Relaxed structures from a DFT study of interstitial H at the 1/2⟨111⟩ 71° mixed dislocation in W (Im-3m)

They can include metastable forms and reference structures, such as a clean host or a free molecule. Learned potentials proposed many of the starting structures, and made any amorphous part.

The defect in the dipole's cell (HW609), relaxed in PBEsol with the first 420 atoms held:
610
Lattice="37.532 0 -0.4553 1.2473 31.2353 0.4388 0 0 8.1959" pbc="T T T"
W 36.922 8.81 -0.157
W 33.022 10.916 -0.154
W 36.726 13.341 -0.213
W 33.29 2.059 -0.055
W 29.279 4.149 -0.1
W 21.42 4.219 -0.142
W 37.208 4.397 -0.07
W 25.363 6.362 -0.116
W 33.159 6.452 -0.11
W 17.566 6.561 -0.118
W 29.231 8.595 -0.12
W 21.526 8.669 -0.101
W 25.385 10.83 -0.106
W 17.797 11.057 -0.054
W 21.614 13.177 -0.065
W 37.399 0.061 0.01
W 13.908 8.953 -0.039
W 6.756 9.249 0.12
W 10.371 11.446 0.058
W 6.653 13.708 0.131
W 2.994 11.273 0.212
W 3.523 6.744 0.343
W 3.838 2.419 0.469
W 7.911 0.322 0.568
W 7.907 4.784 0.565
W 15.943 0.062 0.672
W 20.04 2.066 0.737
W 11.978 2.424 0.666
W 35.546 11.012 0.735
W 35.432 15.554 0.689
W 24.043 4.155 0.781
W 31.907 4.207 0.823
W 16.131 4.413 0.751
W 27.957 6.356 0.797
W 20.171 6.474 0.792
W 35.771 6.537 0.798
W 12.288 6.76 0.789
W 24.091 8.611 0.802
W 31.803 8.641 0.783
W 16.423 8.842 0.838
W 27.934 10.818 0.79
W 20.313 10.959 0.836
W 24.13 13.098 0.822
W 31.718 13.124 0.751
W 35.968 2.169 0.872
W 12.826 11.303 0.92
W 16.62 13.393 0.892
W 20.399 15.504 0.876
W 16.709 17.959 0.935
W 9.076 9.259 1.008
W 9.16 13.718 0.997
W 12.926 15.843 0.955
W 9.161 18.182 1.005
W 5.337 20.39 1.029
W 12.977 20.359 0.983
W 1.452 22.523 1.033
W 16.852 22.491 0.982
W 9.16 22.655 1.008
W 13.052 24.835 1.013
W 5.264 24.85 1.003
W 1.271 26.945 0.972
W 17.036 26.93 1.043
W 9.16 27.111 1.008
W 5.193 29.272 0.968
W 13.122 29.267 1.047
W 5.451 11.428 1.072
W 1.678 13.475 1.123
W 5.385 15.907 1.051
W 1.591 18.018 1.079
W 1.912 8.925 1.174
W 2.36 4.516 1.311
W 6.277 6.861 1.318
W 2.561 0.18 1.399
W 6.558 2.53 1.437
W 37.383 29.07 1.386
W 10.575 0.283 1.526
W 14.682 2.297 1.61
W 10.719 4.663 1.593
W 34.229 13.221 1.635
W 37.92 15.684 1.569
W 26.66 4.128 1.707
W 18.784 4.309 1.671
W 34.549 4.293 1.742
W 22.768 6.404 1.702
W 30.556 6.389 1.712
W 14.949 6.658 1.708
W 26.66 8.584 1.707
W 18.968 8.748 1.732
W 34.368 8.715 1.682
W 30.483 10.849 1.685
W 22.843 10.88 1.731
W 11.452 9.096 1.848
W 15.3 11.17 1.795
W 19.111 13.28 1.779
W 15.421 15.735 1.838
W 7.911 11.514 1.931
W 11.654 13.638 1.864
W 7.902 15.95 1.929
W 11.69 18.141 1.892
W 15.507 20.279 1.878
W 7.886 20.421 1.924
W 4.017 22.598 1.932
W 11.729 22.629 1.912
W 15.649 24.765 1.923
W 7.863 24.883 1.917
W 3.912 27.032 1.891
W 11.777 27.084 1.933
W 7.839 29.327 1.903
W 4.376 9.074 2.019
W 4.16 13.613 1.998
W 4.102 18.114 1.963
W 15.78 29.173 1.978
W 19.877 31.177 2.043
W 0.517 11.131 2.072
W 0.861 6.637 2.158
W 35.952 31.177 2.249
W 5.245 0.282 2.342
W 1.129 2.289 2.257
W 5.096 4.655 2.27
W 9.261 2.533 2.429
W 13.256 0.18 2.469
W 17.369 2.176 2.541
W 9.531 6.867 2.54
W 36.726 13.341 2.519
W 29.279 4.149 2.632
W 21.42 4.219 2.59
W 13.451 4.529 2.555
W 25.363 6.362 2.616
W 33.159 6.452 2.622
W 17.566 6.561 2.614
W 29.231 8.595 2.612
W 21.526 8.669 2.631
W 36.922 8.81 2.575
W 25.385 10.83 2.626
W 33.022 10.916 2.578
W 37.399 0.061 2.742
W 33.29 2.059 2.677
W 37.208 4.397 2.662
W 13.908 8.953 2.693
W 17.797 11.057 2.678
W 21.614 13.177 2.667
W 14.137 13.515 2.74
W 17.91 15.619 2.723
W 10.371 11.446 2.79
W 10.42 15.925 2.807
W 14.206 18.062 2.78
W 6.628 18.173 2.849
W 10.435 20.409 2.82
W 6.588 22.644 2.835
W 14.294 22.57 2.815
W 2.66 24.786 2.824
W 10.456 24.877 2.831
W 6.541 27.09 2.815
W 2.529 29.18 2.769
W 10.478 29.326 2.844
W 6.756 9.249 2.852
W 2.994 11.273 2.944
W 6.653 13.708 2.863
W 2.88 15.809 2.904
W 2.798 20.323 2.869
W 14.401 27.02 2.856
W 3.523 6.744 3.075
W 3.838 2.419 3.201
W 7.911 0.322 3.3
W 7.907 4.784 3.297
W 15.943 0.062 3.404
W 11.978 2.424 3.398
W 35.432 15.554 3.421
W 20.04 2.066 3.469
W 24.043 4.155 3.513
W 16.131 4.413 3.483
W 27.957 6.356 3.529
W 20.171 6.474 3.524
W 35.771 6.537 3.53
W 12.288 6.76 3.521
W 24.091 8.611 3.534
W 31.803 8.641 3.515
W 27.934 10.818 3.522
W 35.546 11.012 3.467
W 31.718 13.124 3.483
W 35.968 2.169 3.604
W 31.907 4.207 3.555
W 16.423 8.842 3.57
W 20.313 10.959 3.568
W 24.13 13.098 3.554
W 16.62 13.393 3.624
W 20.399 15.504 3.608
W 9.076 9.259 3.741
W 12.826 11.303 3.652
W 9.16 13.718 3.729
W 12.926 15.843 3.687
W 16.709 17.959 3.667
W 9.161 18.182 3.737
W 12.977 20.359 3.715
W 16.852 22.491 3.714
W 9.16 22.655 3.74
W 13.052 24.835 3.745
W 5.264 24.85 3.735
W 1.271 26.945 3.704
W 9.16 27.111 3.74
W 5.193 29.272 3.7
W 5.451 11.428 3.804
W 5.385 15.907 3.783
W 1.591 18.018 3.811
W 5.337 20.39 3.761
W 1.452 22.523 3.765
W 17.036 26.93 3.775
W 13.122 29.267 3.779
W 1.912 8.925 3.906
W 1.678 13.475 3.855
W 2.36 4.516 4.043
W 6.277 6.861 4.05
W 2.561 0.18 4.131
W 37.383 29.07 4.118
W 6.558 2.53 4.169
W 10.576 0.283 4.258
W 14.682 2.297 4.342
W 10.719 4.663 4.325
W 37.92 15.684 4.301
W 26.66 4.128 4.439
W 18.784 4.309 4.403
W 22.768 6.404 4.434
W 30.556 6.389 4.444
W 14.949 6.658 4.44
W 26.66 8.584 4.439
W 34.368 8.715 4.414
W 30.483 10.849 4.417
W 34.229 13.221 4.367
W 34.549 4.293 4.474
W 18.968 8.748 4.464
W 22.843 10.88 4.463
W 15.3 11.17 4.526
W 19.111 13.28 4.511
W 11.452 9.096 4.58
W 11.655 13.638 4.596
W 15.421 15.735 4.57
W 11.69 18.141 4.624
W 15.507 20.279 4.61
W 11.729 22.629 4.644
W 7.863 24.883 4.649
W 3.912 27.032 4.623
W 7.839 29.327 4.635
W 7.911 11.514 4.663
W 4.16 13.613 4.73
W 7.902 15.95 4.661
W 4.102 18.114 4.695
W 7.886 20.421 4.656
W 4.017 22.598 4.664
W 15.649 24.765 4.655
W 11.777 27.084 4.665
W 15.78 29.173 4.71
W 4.376 9.074 4.751
W 0.517 11.131 4.804
W 19.877 31.177 4.775
W 0.861 6.637 4.89
W 1.129 2.289 4.989
W 5.096 4.655 5.002
W 35.952 31.177 4.981
W 5.245 0.282 5.074
W 13.256 0.18 5.201
W 9.261 2.533 5.161
W 17.369 2.176 5.273
W 21.42 4.219 5.322
W 13.451 4.529 5.287
W 25.363 6.362 5.348
W 17.566 6.561 5.346
W 9.53 6.866 5.272
W 29.231 8.595 5.344
W 36.922 8.81 5.307
W 33.022 10.916 5.31
W 36.726 13.341 5.251
W 33.29 2.059 5.409
W 29.279 4.149 5.364
W 37.207 4.397 5.394
W 33.159 6.452 5.354
W 21.526 8.669 5.363
W 13.908 8.953 5.425
W 25.385 10.83 5.358
W 17.797 11.057 5.41
W 21.614 13.177 5.399
W 37.399 0.061 5.474
W 10.371 11.446 5.522
W 14.137 13.515 5.472
W 17.91 15.619 5.455
W 10.42 15.925 5.539
W 14.206 18.062 5.511
W 14.294 22.57 5.547
W 6.541 27.09 5.547
W 2.529 29.18 5.501
W 6.756 9.249 5.584
W 6.653 13.708 5.595
W 2.88 15.809 5.636
W 6.628 18.173 5.581
W 2.798 20.323 5.601
W 10.435 20.409 5.552
W 6.588 22.644 5.567
W 2.66 24.786 5.556
W 10.456 24.877 5.563
W 14.401 27.02 5.588
W 10.478 29.326 5.576
W 2.994 11.273 5.676
W 3.523 6.744 5.807
W 3.838 2.419 5.933
W 7.911 0.322 6.032
W 7.907 4.784 6.029
W 15.943 0.062 6.136
W 11.978 2.424 6.13
W 20.04 2.066 6.201
W 24.043 4.155 6.245
W 16.131 4.413 6.215
W 31.803 8.641 6.246
W 35.546 11.012 6.199
W 31.718 13.124 6.215
W 35.432 15.554 6.153
W 35.968 2.169 6.336
W 31.907 4.207 6.287
W 27.957 6.356 6.261
W 20.171 6.474 6.256
W 35.771 6.537 6.262
W 12.288 6.76 6.253
W 24.091 8.611 6.266
W 16.423 8.842 6.302
W 27.934 10.818 6.254
W 20.313 10.959 6.3
W 24.13 13.098 6.286
W 20.399 15.504 6.34
W 12.826 11.303 6.384
W 16.62 13.393 6.356
W 12.926 15.843 6.419
W 16.709 17.959 6.399
W 12.977 20.359 6.447
W 16.852 22.491 6.446
W 1.271 26.945 6.436
W 5.193 29.272 6.432
W 9.076 9.26 6.472
W 5.451 11.428 6.536
W 9.16 13.718 6.46
W 5.385 15.907 6.515
W 1.591 18.018 6.543
W 9.161 18.182 6.469
W 5.337 20.39 6.493
W 1.452 22.523 6.497
W 9.16 22.655 6.472
W 13.052 24.835 6.477
W 5.264 24.85 6.467
W 17.036 26.93 6.507
W 9.16 27.111 6.472
W 13.122 29.267 6.511
W 1.912 8.925 6.638
W 1.678 13.475 6.587
W 2.36 4.516 6.775
W 6.277 6.861 6.782
W 2.561 0.18 6.863
W 6.558 2.53 6.901
W 37.383 29.07 6.85
W 10.575 0.283 6.99
W 37.92 15.684 7.033
W 14.682 2.297 7.074
W 18.784 4.309 7.135
W 10.719 4.663 7.057
W 34.368 8.715 7.146
W 30.483 10.849 7.149
W 34.229 13.221 7.099
W 26.66 4.128 7.171
W 34.549 4.293 7.206
W 22.768 6.404 7.166
W 30.556 6.389 7.176
W 14.949 6.658 7.172
W 26.66 8.584 7.171
W 18.968 8.748 7.196
W 22.843 10.88 7.195
W 19.111 13.28 7.243
W 11.452 9.096 7.312
W 15.3 11.17 7.259
W 11.654 13.638 7.328
W 15.421 15.735 7.302
W 15.507 20.279 7.342
W 7.911 11.514 7.395
W 7.902 15.95 7.393
W 4.102 18.114 7.427
W 11.69 18.141 7.356
W 7.886 20.421 7.388
W 4.017 22.598 7.396
W 11.729 22.629 7.376
W 15.649 24.765 7.387
W 7.863 24.883 7.381
W 3.912 27.032 7.355
W 11.777 27.084 7.397
W 15.78 29.173 7.442
W 7.839 29.327 7.367
W 4.376 9.074 7.483
W 0.517 11.131 7.536
W 4.16 13.613 7.462
W 19.877 31.177 7.507
W 0.861 6.637 7.622
W 1.129 2.289 7.721
W 5.096 4.655 7.734
W 35.952 31.177 7.713
W 5.245 0.282 7.806
W 13.256 0.18 7.933
W 9.261 2.532 7.893
W 17.369 2.176 8.005
W 13.451 4.529 8.019
W 9.531 6.866 8.004
W 14.137 13.515 8.204
W 17.91 15.619 8.187
W 14.206 18.062 8.244
W 2.529 29.18 8.234
W 10.42 15.925 8.271
W 6.628 18.173 8.313
W 2.798 20.323 8.333
W 10.435 20.409 8.284
W 6.588 22.644 8.299
W 14.294 22.57 8.279
W 2.66 24.786 8.288
W 10.456 24.877 8.295
W 14.401 27.02 8.32
W 6.541 27.09 8.279
W 10.478 29.326 8.308
W 2.88 15.809 8.368
W 25.342 1.912 -0.13
W 29.192 13.065 -0.136
W 26.23 24.366 0.148
W 22.365 26.713 0.158
W 22.564 31.06 0.244
W 26.559 28.702 0.284
W 30.736 26.593 0.445
W 30.573 30.956 0.373
W 34.693 28.952 0.457
W 35.305 20.107 0.641
W 34.965 24.603 0.556
W 31.662 17.624 0.714
W 31.451 22.161 0.69
W 27.98 1.911 0.812
W 27.918 15.287 0.785
W 24.165 17.599 0.85
W 27.91 19.717 0.781
W 20.518 20.069 0.919
W 24.358 22.141 0.868
W 20.866 24.583 1.005
W 25.093 26.581 1.118
W 21.136 28.944 1.104
W 25.246 30.955 1.188
W 29.261 28.705 1.28
W 33.258 31.061 1.316
W 29.627 24.371 1.404
W 33.466 26.726 1.404
W 37.807 20.226 1.523
W 33.913 22.314 1.538
W 37.583 24.701 1.46
W 34.143 17.763 1.59
W 30.372 19.809 1.641
W 22.699 1.971 1.667
W 30.626 1.967 1.747
W 26.659 13.056 1.709
W 30.436 15.33 1.662
W 26.66 17.519 1.717
W 26.734 21.959 1.703
W 22.893 15.395 1.758
W 19.2 17.846 1.822
W 22.991 19.934 1.794
W 19.395 22.396 1.876
W 23.516 24.481 1.925
W 19.686 26.828 1.962
W 23.839 28.818 2.047
H 27.895 23.512 2.092
W 27.909 30.914 2.146
W 27.914 26.449 2.15
W 31.984 28.824 2.247
W 36.147 26.843 2.33
W 36.432 22.428 2.415
W 32.314 24.497 2.371
W 32.94 15.429 2.541
W 36.627 17.897 2.472
W 32.829 19.965 2.501
W 25.342 1.912 2.602
W 29.192 13.065 2.597
W 25.4 15.312 2.639
W 29.168 17.528 2.582
W 29.069 21.978 2.593
W 21.682 17.723 2.706
W 25.446 19.79 2.656
W 18.022 20.182 2.768
W 21.907 22.287 2.754
W 18.253 24.678 2.832
W 26.215 24.366 2.903
W 22.364 26.713 2.891
W 18.45 29.064 2.905
W 26.562 28.703 3.016
W 22.565 31.06 2.976
W 30.573 30.956 3.105
W 30.734 26.589 3.182
W 34.693 28.952 3.189
W 34.965 24.603 3.288
W 31.662 17.625 3.447
W 35.305 20.107 3.374
W 31.452 22.163 3.422
W 27.98 1.911 3.544
W 27.918 15.287 3.517
W 27.908 19.717 3.517
W 24.164 17.598 3.583
W 24.362 22.14 3.6
W 20.518 20.068 3.652
W 20.865 24.582 3.738
W 21.136 28.945 3.836
W 25.091 26.585 3.853
W 25.246 30.956 3.92
W 29.263 28.705 4.012
W 33.259 31.061 4.048
W 33.465 26.725 4.137
W 29.598 24.373 4.156
W 37.582 24.701 4.192
W 34.143 17.763 4.322
W 37.807 20.226 4.255
W 33.913 22.314 4.27
W 22.699 1.971 4.399
W 26.659 13.056 4.441
W 30.436 15.33 4.394
W 26.659 17.519 4.449
W 30.371 19.811 4.371
W 26.734 21.965 4.448
W 30.626 1.967 4.479
W 22.893 15.395 4.49
W 22.992 19.935 4.527
W 19.2 17.846 4.554
W 19.396 22.396 4.608
W 23.521 24.481 4.658
W 19.687 26.828 4.695
W 23.839 28.819 4.779
W 27.914 26.444 4.881
W 27.909 30.915 4.878
W 31.983 28.823 4.979
W 36.432 22.428 5.148
W 32.308 24.495 5.104
W 36.147 26.843 5.062
W 36.627 17.897 5.204
W 32.827 19.965 5.233
W 25.342 1.912 5.334
W 29.192 13.065 5.329
W 32.94 15.429 5.273
W 29.168 17.529 5.314
W 29.062 21.993 5.318
W 25.4 15.312 5.372
W 21.682 17.723 5.438
W 25.447 19.792 5.39
W 18.023 20.182 5.5
W 21.909 22.286 5.485
W 26.27 24.366 5.625
W 18.253 24.678 5.564
W 22.364 26.713 5.622
W 18.45 29.064 5.637
W 26.561 28.702 5.748
W 22.564 31.06 5.709
W 30.574 30.956 5.837
W 30.731 26.587 5.915
W 34.692 28.952 5.921
W 34.965 24.603 6.02
W 35.305 20.107 6.105
W 27.918 15.288 6.249
W 31.661 17.625 6.179
W 27.909 19.721 6.247
W 31.447 22.166 6.151
W 27.98 1.911 6.276
W 24.165 17.6 6.314
W 24.366 22.145 6.335
W 20.519 20.069 6.384
W 20.866 24.582 6.469
W 25.096 26.58 6.579
W 21.136 28.944 6.568
W 29.261 28.705 6.743
W 25.246 30.955 6.652
W 33.259 31.061 6.78
W 29.562 24.37 6.875
W 37.583 24.701 6.924
W 33.465 26.725 6.868
W 37.807 20.226 6.987
W 33.911 22.313 7.002
W 22.699 1.971 7.131
W 30.436 15.33 7.126
W 34.143 17.763 7.054
W 30.371 19.81 7.103
W 30.626 1.967 7.211
W 26.659 13.056 7.173
W 22.893 15.395 7.223
W 26.66 17.52 7.181
W 26.747 21.982 7.176
W 19.2 17.846 7.286
W 22.993 19.936 7.258
W 19.395 22.396 7.339
W 23.522 24.48 7.387
W 19.686 26.828 7.426
W 23.841 28.817 7.512
W 27.913 26.443 7.617
W 27.909 30.914 7.61
W 31.985 28.824 7.711
W 32.311 24.496 7.834
W 36.147 26.843 7.794
W 36.627 17.897 7.936
W 36.432 22.427 7.879
W 32.94 15.429 8.005
W 29.168 17.528 8.046
W 32.828 19.965 7.965
W 29.075 21.974 8.045
W 25.4 15.312 8.103
W 25.447 19.792 8.121
W 21.683 17.723 8.17
W 18.022 20.182 8.232
W 21.906 22.287 8.217
W 18.253 24.678 8.296
W 18.45 29.064 8.369
